Relaxed point defects in Na2B7C2N4H3 (Pm)

Each is one defect in a periodic cell, named by the atoms that it adds and removes. Nearby atoms may have rearranged, and its site needn't be the most stable one. Unless it was free, the lattice is the bulk crystal's, which may come from another functional.

Be in place of one B atom (B41BeC12H18N24Na12, charge +1), loosely relaxed in r2SCAN:
108
Lattice="4.6106 -7.6853 -5.1844 4.6106 7.6853 -5.1844 4.1265 0 10.1684" pbc="T T T"
C 9.231 0.001 -10.137
Be 8.908 -0.004 -8.524
Na 6.97 -2.118 -7.731
Na 6.969 2.105 -7.728
H 7.917 -0.006 -7.615
C 6.814 -3.84 -5.387
C 6.812 3.84 -5.393
B 6.06 -5.137 -5.268
B 6.054 -2.543 -5.269
B 6.053 2.544 -5.27
B 6.062 5.139 -5.272
N 6.826 -1.279 -5.205
B 8.3 -1.303 -5.22
B 10.574 0.002 -5.196
N 6.827 1.282 -5.202
B 8.302 1.306 -5.219
B 6.116 0.002 -5.093
C 9.063 0.001 -4.926
C 4.606 0.001 -4.82
B 9.045 0.006 -3.234
B 4.538 0.005 -3.134
H 7.891 -0.007 -2.807
H 9.552 1.019 -2.751
H 9.581 -0.987 -2.743
H 3.37 -0.008 -2.743
Na 2.687 -2.024 -2.567
Na 7.064 -1.973 -2.642
H 5.058 -0.987 -2.627
H 5.03 1.014 -2.633
Na 2.67 2.004 -2.56
Na 7.046 1.951 -2.629
H 5.691 -7.308 -2.358
H 5.708 7.308 -2.358
C 6.65 -3.842 -0.389
C 6.651 3.843 -0.366
N 4.426 -5.139 -0.253
B 5.897 -5.145 -0.282
B 8.155 -3.837 -0.305
B 10.34 -2.549 -0.27
B 10.339 2.551 -0.266
B 8.157 3.84 -0.295
B 5.898 5.146 -0.273
N 6.67 -6.406 -0.163
B 3.711 -3.847 -0.23
N 4.428 -2.556 -0.164
N 8.876 -2.552 -0.232
B 5.898 -2.544 -0.233
N 11.11 -1.281 -0.151
B 5.897 2.547 -0.218
N 4.427 2.558 -0.153
N 8.875 2.554 -0.225
B 3.712 3.85 -0.223
N 4.427 5.143 -0.25
N 6.669 6.41 -0.165
N 6.668 -1.28 -0.145
B 8.135 -1.304 -0.095
B 10.395 0.001 -0.051
N 6.667 1.282 -0.137
B 8.136 1.306 -0.089
N 11.109 1.283 -0.147
N 2.224 -1.281 -0.028
B 3.696 -1.303 -0.018
B 1.525 0.001 0.044
B 5.96 0.001 -0.027
N 2.224 1.284 -0.024
B 3.696 1.304 -0.013
C 8.887 0 0.217
C 4.455 0 0.266
B 8.766 0.002 1.897
B 4.464 0 1.95
H 7.589 -0.003 2.245
H 5.025 -0.989 2.425
H 9.261 -0.987 2.433
H 3.316 -0.004 2.407
H 5.019 0.993 2.426
H 9.249 0.999 2.428
Na 6.96 -5.677 2.464
Na 3.123 -2.338 2.504
Na 7.033 -2.061 2.496
Na 7.031 2.057 2.499
Na 3.1 2.334 2.5
Na 6.975 5.659 2.457
C 6.491 -3.842 4.789
C 6.49 3.842 4.789
N 8.716 -5.127 4.943
B 7.998 -3.837 4.875
N 4.264 -2.55 4.891
B 5.734 -2.538 4.894
N 8.714 -2.55 4.915
B 5.732 2.54 4.895
N 4.262 2.553 4.891
N 8.713 2.553 4.916
B 7.998 3.84 4.875
N 8.717 5.129 4.941
B 7.968 -6.367 5.039
N 6.506 -1.279 4.993
B 7.976 -1.3 5.05
N 6.507 1.283 4.998
B 7.968 6.369 5.037
B 3.529 -1.299 5.061
B 5.795 0.002 5.096
B 3.53 1.301 5.061
B 7.977 1.302 5.051
C 4.285 0 5.367
B 4.239 0.002 7.055
H 3.074 -0.005 7.458
H 4.749 1.01 7.549
H 4.765 -0.996 7.552

Be in place of one B atom (B41BeC12H18N24Na12, atomic moments summing to 0.7 μB), loosely relaxed in r2SCAN:
108
Lattice="4.6106 -7.6853 -5.1844 4.6106 7.6853 -5.1844 4.1265 0 10.1684" pbc="T T T"
C 9.196 -0.044 -9.997
B 9.143 -0.098 -8.321
H 7.996 0.041 -7.895
Na 7.351 2.094 -7.782
Na 7.194 -1.991 -7.744
C 6.821 3.823 -5.533
C 6.833 -3.872 -5.361
B 6.065 2.525 -5.383
B 6.064 5.118 -5.37
B 6.048 -5.179 -5.297
B 6.076 -2.57 -5.265
N 6.843 1.269 -5.256
N 6.848 -1.293 -5.239
B 8.322 -1.303 -5.193
B 10.583 0.008 -5.186
B 8.314 1.296 -5.239
B 6.135 -0.014 -5.136
C 9.074 0.009 -4.912
C 4.629 -0.004 -4.842
B 4.621 0 -3.153
B 9.053 0.072 -3.227
H 7.912 -0.073 -2.786
H 9.416 1.171 -2.79
Na 7.055 -5.537 -2.744
Na 7.325 -2.14 -2.714
H 5.231 -0.953 -2.673
H 9.742 -0.801 -2.708
H 3.471 -0.067 -2.709
H 5.069 1.04 -2.679
H 4.883 6.493 -2.683
H 5.205 -6.908 -2.6
Na 2.842 -2.132 -2.584
Na 7.065 1.929 -2.646
Na 6.939 5.868 -2.584
Na 2.66 1.982 -2.547
C 6.66 -3.855 -0.48
B 8.172 -3.856 -0.38
N 8.887 -2.567 -0.351
N 4.436 -5.146 -0.262
B 5.904 -5.149 -0.284
B 3.715 -3.865 -0.3
N 4.438 -2.572 -0.262
B 5.911 -2.561 -0.316
B 10.354 -2.564 -0.346
N 4.516 2.596 -0.347
N 6.689 -1.301 -0.183
N 11.118 -1.305 -0.211
N 11.119 1.259 -0.167
B 10.354 2.532 -0.172
B 5.931 2.573 -0.163
B 3.753 3.83 -0.222
N 6.682 -6.398 -0.115
B 8.162 -1.324 -0.15
B 10.412 -0.024 -0.085
N 2.139 1.221 -0.127
Be 3.691 1.313 -0.104
N 6.689 1.27 -0.139
B 8.159 1.29 -0.069
N 8.892 2.545 -0.15
B 8.188 3.845 -0.111
N 4.449 5.139 -0.117
B 5.918 5.147 -0.073
N 6.689 6.417 -0.089
B 3.684 -1.356 0.012
N 2.225 -1.31 -0.016
B 6.011 -0.014 -0.013
C 6.693 3.859 -0.029
B 1.471 -0.025 0.053
C 8.906 -0.029 0.193
C 4.558 -0.175 0.487
B 8.854 -0.066 1.88
B 4.396 0.21 2.042
H 9.249 -1.141 2.345
H 7.695 0.05 2.292
H 4.806 1.33 2.339
H 9.491 0.843 2.4
Na 6.995 2.118 2.445
H 7.773 7.557 2.36
Na 6.919 -5.835 2.525
Na 6.919 -1.971 2.529
H 3.245 0.125 2.459
Na 7.121 5.5 2.457
H 5.044 -0.597 2.716
C 6.502 3.826 4.718
N 8.727 2.537 4.826
B 8.009 3.825 4.778
N 8.723 5.114 4.809
B 5.745 2.536 4.875
N 4.277 2.551 4.905
N 8.706 -5.148 4.969
C 6.497 -3.85 4.995
B 8.003 -3.856 4.961
N 8.729 -2.57 4.955
N 4.287 -2.547 5.046
B 5.751 -2.544 5.024
N 6.527 -1.283 5.028
N 6.522 1.276 4.999
B 7.992 1.294 5.016
B 7.973 6.35 5.012
B 7.978 -6.405 5.077
B 3.551 -1.294 5.148
B 8.001 -1.314 5.066
B 5.813 0 5.122
B 3.544 1.309 5.088
C 4.306 0.014 5.411
B 4.299 0.046 7.099
H 4.657 1.139 7.547
H 4.998 -0.831 7.6

Be in place of one B atom (B41BeC12H18N24Na12, charge -1), loosely relaxed in r2SCAN:
108
Lattice="4.6106 -7.6853 -5.1844 4.6106 7.6853 -5.1844 4.1265 0 10.1684" pbc="T T T"
C 9.226 -0.003 -10.22
Be 9.155 0.021 -8.32
H 7.796 0.033 -7.923
Na 7.353 -1.966 -7.716
Na 7.403 2.041 -7.729
C 6.822 3.836 -5.475
C 6.826 -3.84 -5.371
B 6.061 5.139 -5.382
B 6.061 -5.142 -5.334
B 6.069 -2.542 -5.278
B 6.066 2.542 -5.326
N 9.045 2.559 -5.282
N 9.046 -2.555 -5.226
N 6.84 -1.278 -5.182
N 6.838 1.284 -5.181
B 8.31 1.309 -5.152
B 8.312 -1.301 -5.137
B 6.13 0.003 -5.098
B 10.574 0.002 -5.148
C 9.066 0.007 -4.858
C 4.615 0.004 -4.841
B 4.585 0.013 -3.155
B 9.048 0.017 -3.174
Na 7.026 -5.676 -2.656
H 5.166 -0.953 -2.662
H 9.634 -0.944 -2.684
H 3.43 -0.035 -2.733
H 7.893 -0.039 -2.743
H 5.063 1.044 -2.677
H 9.519 1.05 -2.698
H 5.076 -6.428 -2.648
Na 2.771 -2.096 -2.575
Na 7.245 -2.113 -2.634
Na 2.673 1.993 -2.568
Na 7.145 2.001 -2.604
Na 7.007 5.78 -2.636
H 5.052 6.478 -2.594
C 6.657 -3.846 -0.317
B 8.166 -3.848 -0.298
N 8.881 -2.557 -0.278
B 10.353 -2.541 -0.313
B 10.353 2.539 -0.264
B 5.899 -5.142 -0.165
B 3.718 -3.844 -0.2
N 4.437 -2.554 -0.193
B 5.903 -2.545 -0.217
N 11.119 -1.284 -0.225
N 11.115 1.278 -0.223
N 8.882 2.553 -0.208
B 8.167 3.843 -0.198
N 6.675 -6.402 -0.07
N 2.228 -1.288 -0.1
N 6.678 -1.283 -0.135
B 8.151 -1.308 -0.101
B 10.414 -0.004 -0.088
N 2.227 1.281 -0.093
N 6.674 1.274 -0.115
B 8.148 1.301 -0.072
N 4.436 2.55 -0.122
B 5.903 2.542 -0.127
B 3.723 3.843 -0.125
C 6.66 3.842 -0.149
B 5.901 5.142 -0.085
N 6.676 6.406 -0.055
B 3.693 -1.309 -0.042
B 1.5 -0.004 -0.015
B 5.962 -0.006 -0.022
B 3.693 1.301 -0.016
C 8.901 -0.005 0.208
C 4.453 -0.007 0.261
B 4.449 -0.017 1.949
B 8.815 -0.012 1.897
H 7.636 0.015 2.262
H 4.914 -1.059 2.417
H 9.298 -1.03 2.396
H 3.304 0.049 2.394
H 5.049 0.938 2.434
H 9.351 0.969 2.407
Na 7.005 -5.72 2.514
Na 6.971 -2.023 2.489
Na 7.05 2.092 2.475
Na 7.088 5.617 2.501
C 6.495 3.839 4.739
N 8.722 -5.133 4.82
C 6.5 -3.842 4.818
B 8.012 -3.846 4.835
B 8.007 3.843 4.793
N 8.722 5.127 4.795
N 8.725 -2.551 4.894
B 5.742 -2.546 4.929
N 4.272 2.549 4.919
B 5.741 2.543 4.873
N 8.722 2.551 4.858
B 7.987 -6.396 4.973
N 4.274 -2.553 4.992
N 6.518 -1.28 4.984
B 7.989 -1.303 5.032
N 6.517 1.281 4.982
B 7.988 1.306 5.021
B 7.989 6.389 4.965
B 3.536 -1.304 5.12
B 5.806 0 5.079
B 3.535 1.304 5.088
C 4.301 0.003 5.352
B 4.301 0.019 7.041
H 4.895 -0.94 7.525
H 3.152 -0.039 7.471
H 4.768 1.059 7.503
